Relaxed structures: Cmc21 Ca3Ti2O7(100) on Cmc21 SrBi2Ta2O9(100)

1 cell of Ca3Ti2O7(100) on 1 of SrBi2Ta2O9(100), with [010] along [001]; the film is strained by +2.2% and +1.8% in the plane and −1.5% along its normal. The learned potential PET-MAD placed the film on the substrate, for up to three pairs of terminations. DFT then relaxed up to 6 Å on each side of the interface, with the rest of the substrate held and the rest of the film rigid, and the same atoms of each slab alone.

The interface (8 Bi, 12 Ca, 64 O, 4 Sr, 8 Ta and 8 Ti atoms), relaxed in r2SCAN+rVV10:
104
Lattice="5.518 0 0 0 5.5331 0 0 0 57.6" pbc="T T F"
O 1.393 0.342 7.295
O 4.155 5.213 7.295
Bi 5.297 0.95 8.404
Bi 2.537 4.596 8.392
O 2.872 0.779 9.705
O 0.115 4.758 9.705
O 4.294 2.709 11.445
Ta 2.834 1.353 11.507
O 1.533 2.82 11.451
Ta 0.074 4.178 11.505
O 1.445 0.042 11.965
O 4.205 5.49 11.966
Sr 0.034 1.392 13.582
O 2.891 1.611 13.582
O 0.132 3.922 13.582
Sr 2.792 4.141 13.582
O 1.41 0.084 15.295
O 4.169 5.449 15.295
Ta 2.833 1.373 15.684
O 4.364 2.648 15.684
O 1.605 2.885 15.684
Ta 0.073 4.16 15.684
O 2.911 1.032 17.532
O 0.152 4.501 17.532
Bi 5.305 1.216 18.527
Bi 2.546 4.317 18.527
O 4.055 2.712 19.739
O 1.296 2.821 19.739
O 1.296 0.055 19.804
O 4.055 5.478 19.804
Bi 2.546 1.55 21.015
Bi 5.305 3.983 21.015
O 0.152 1.734 22.01
O 2.911 3.799 22.01
O 1.605 0.118 23.859
Ta 0.073 1.393 23.858
Ta 2.833 4.14 23.858
O 4.364 5.415 23.859
O 4.169 2.682 24.247
O 1.41 2.851 24.247
O 0.132 1.156 25.96
Sr 2.792 1.375 25.96
Sr 0.034 4.158 25.96
O 2.891 4.378 25.96
O 4.19 2.715 27.614
O 1.43 2.817 27.616
Ta 0.093 1.402 28.042
O 1.548 0.06 28.087
Ta 2.853 4.122 28.055
O 4.309 5.471 28.089
O 0.056 1.892 29.867
O 2.817 3.651 29.875
Bi 0.341 3.865 31.004
Bi 3.106 1.608 31.053
O 1.576 2.582 32.066
O 4.347 2.924 32.074
O 3.326 0.816 33.205
O 0.487 4.677 33.252
Ca 0.104 1.434 33.483
Ca 2.89 4.072 33.462
O 1.614 2.519 34.878
Ti 3 1.296 35.13
O 4.379 2.966 35.097
Ti 0.299 4.254 35.133
O 2.042 5.262 35.279
O 4.767 0.215 35.48
O 2.82 1.519 37.05
O 0.711 3.947 37.032
Ca 3.104 4.08 37.02
Ca 0.376 1.56 37.052
O 4.704 0.185 38.638
O 4.362 2.953 38.638
Ti 3.162 1.262 38.954
Ti 0.393 4.029 38.954
O 1.574 2.568 39.206
O 1.974 5.336 39.209
Ca 0.34 1.107 40.614
Ca 3.213 3.876 40.613
O 3.536 1.498 40.824
O 0.014 4.265 40.824
O 0.778 1.5 42.811
O 2.772 4.268 42.811
Ca 3.097 1.105 43.023
Ca 0.454 3.871 43.022
O 4.333 2.566 44.426
O 4.738 5.333 44.426
Ti 0.4 1.257 44.681
Ti 3.148 4.026 44.682
O 1.949 0.189 44.998
O 1.604 2.956 44.998
O 5.495 1.296 46.584
Ca 3.15 1.512 46.568
O 3.576 4.062 46.584
Ca 0.408 4.28 46.57
O 1.979 0.229 48.187
O 1.572 2.996 48.188
Ti 0.397 1.25 48.515
Ti 3.162 4.017 48.515
O 4.297 2.522 48.769
O 4.772 5.289 48.77
Ca 3.031 1.055 50.096
Ca 0.527 3.823 50.095
O 0.793 1.526 50.33
O 2.761 4.295 50.329

The strained slab of Cmc21 Ca3Ti2O7(100) alone (12 Ca, 28 O and 8 Ti atoms), relaxed in r2SCAN+rVV10:
48
Lattice="5.518 0 0 0 5.5331 0 0 0 30.24" pbc="T T F"
O 3.561 1.531 6.609
O 5.506 4.298 6.609
Ca 0.267 1.055 6.84
Ca 3.282 3.821 6.84
O 1.528 2.51 8.162
O 2.021 5.277 8.161
Ti 3.151 1.251 8.424
Ti 0.398 4.017 8.424
O 4.74 0.234 8.759
O 4.327 3 8.759
O 2.73 1.293 10.349
O 0.818 4.062 10.349
Ca 0.382 1.529 10.37
Ca 3.167 4.296 10.369
O 4.703 0.188 11.94
O 4.36 2.956 11.941
Ti 3.161 1.265 12.256
Ti 0.392 4.032 12.256
O 1.573 2.57 12.508
O 1.973 5.338 12.511
Ca 0.338 1.109 13.916
Ca 3.211 3.878 13.915
O 3.535 1.5 14.126
O 0.012 4.268 14.126
O 0.777 1.503 16.113
O 2.771 4.271 16.113
Ca 3.095 1.107 16.325
Ca 0.453 3.873 16.324
O 4.332 2.568 17.728
O 4.737 5.335 17.728
Ti 0.398 1.26 17.983
Ti 3.147 4.028 17.984
O 1.948 0.191 18.3
O 1.602 2.958 18.3
O 5.494 1.299 19.886
Ca 3.148 1.515 19.87
O 3.574 4.065 19.886
Ca 0.407 4.283 19.872
O 1.978 0.232 21.489
O 1.571 2.999 21.49
Ti 0.396 1.253 21.817
Ti 3.161 4.019 21.817
O 4.295 2.525 22.071
O 4.771 5.292 22.072
Ca 3.03 1.058 23.398
Ca 0.526 3.826 23.397
O 0.791 1.529 23.632
O 2.759 4.297 23.631
